Relaxed crystal structures

Y3GaC (Pm-3m), relaxed in r2SCAN:
{"group": "Pm-3m", "cell": {"a": 4.855}, "sites": [["Y", "3c", 0, 0.5, 0.5], ["Ga", "1a", 0, 0, 0], ["C", "1b", 0.5, 0.5, 0.5]]}

Ta4GaC3 (P63/mmc), relaxed in r2SCAN:
{"group": "P6_3/mmc", "cell": {"a": 3.137, "c": 23.811}, "sites": [["Ta", "4f", "1/3", "2/3", 0.0561], ["Ta", "4e", 0, 0, 0.159], ["Ga", "2c", "1/3", "2/3", 0.25], ["C", "2a", 0, 0, 0], ["C", "4f", "2/3", "1/3", 0.1092]]}

YWC2 (Pnma), relaxed in r2SCAN:
{"group": "Pnma", "cell": {"a": 5.72, "b": 3.38, "c": 10.775}, "sites": [["Y", "4c", 0.0867, 0.25, 0.1372], ["W", "4c", 0.4025, 0.25, 0.8887], ["C", "4c", 0.1589, 0.25, 0.7527], ["C", "4c", 0.7205, 0.25, 0.0175]]}

YTa4C5 (I4/m), relaxed in r2SCAN:
{"group": "I4/m", "cell": {"a": 7.197, "c": 4.561}, "sites": [["Y", "2a", 0, 0, 0], ["Ta", "8h", 0.1992, 0.3976, 0], ["C", "2b", 0, 0, 0.5], ["C", "8h", 0.3121, 0.1019, 0]]}

Ta4GaC3 (P3m1), relaxed in r2SCAN:
{"group": "P3m1", "cell": {"a": 3.13, "c": 11.969}, "sites": [["Ga", "1b", "1/3", "2/3", 0], ["Ta", "1a", 0, 0, 0.1816], ["C", "1c", "2/3", "1/3", 0.2804], ["Ta", "1b", "1/3", "2/3", 0.3863], ["C", "1a", 0, 0, 0.4985], ["Ta", "1c", "2/3", "1/3", 0.6097], ["C", "1b", "1/3", "2/3", 0.7154], ["Ta", "1a", 0, 0, 0.8164]]}

Ta3GaC2 (P-3m1), relaxed in r2SCAN:
{"group": "P-3m1", "cell": {"a": 3.097, "c": 9.558}, "sites": [["Ga", "1b", 0, 0, 0.5], ["Ta", "1a", 0, 0, 0], ["Ta", "2d", "1/3", "2/3", 0.2672], ["C", "2d", "2/3", "1/3", 0.1376]]}

YHf4C5 (I4/m), relaxed in r2SCAN:
{"group": "I4/m", "cell": {"a": 7.463, "c": 4.711}, "sites": [["Y", "2a", 0, 0, 0], ["Hf", "8h", 0.1992, 0.3989, 0], ["C", "2b", 0, 0, 0.5], ["C", "8h", 0.3105, 0.1046, 0]]}

Hf4GaC3 (P3m1), relaxed in r2SCAN:
{"group": "P3m1", "cell": {"a": 3.284, "c": 12.356}, "sites": [["Ga", "1b", "1/3", "2/3", 0], ["Hf", "1a", 0, 0, 0.1842], ["C", "1c", "2/3", "1/3", 0.2771], ["Hf", "1b", "1/3", "2/3", 0.3946], ["C", "1a", 0, 0, 0.4984], ["Hf", "1c", "2/3", "1/3", 0.6044], ["C", "1b", "1/3", "2/3", 0.7188], ["Hf", "1a", 0, 0, 0.8149]]}

YMoC2 (Pnma), relaxed in r2SCAN:
{"group": "Pnma", "cell": {"a": 5.704, "b": 3.394, "c": 10.76}, "sites": [["Y", "4c", 0.0874, 0.25, 0.1378], ["Mo", "4c", 0.401, 0.25, 0.8897], ["C", "4c", 0.1572, 0.25, 0.7526], ["C", "4c", 0.721, 0.25, 0.0179]]}

Ta4Ga3C3 (P-3m1), relaxed in r2SCAN:
{"group": "P-3m1", "cell": {"a": 3.129, "c": 16.297}, "sites": [["C", "1a", 0, 0, 0], ["Ta", "2d", "1/3", "2/3", 0.0819], ["C", "2d", "2/3", "1/3", 0.1606], ["Ta", "2c", 0, 0, 0.233], ["Ga", "2d", "1/3", "2/3", 0.368], ["Ga", "1b", 0, 0, 0.5]]}

Ta2GaC (R3m), relaxed in r2SCAN:
{"group": "R3m", "cell": {"a": 3.087, "c": 20.558}, "sites": [["Ga", "3a", 0, 0, 0], ["Ta", "3a", 0, 0, 0.4382], ["C", "3a", 0, 0, 0.8322], ["Ta", "3a", 0, 0, 0.2266]]}
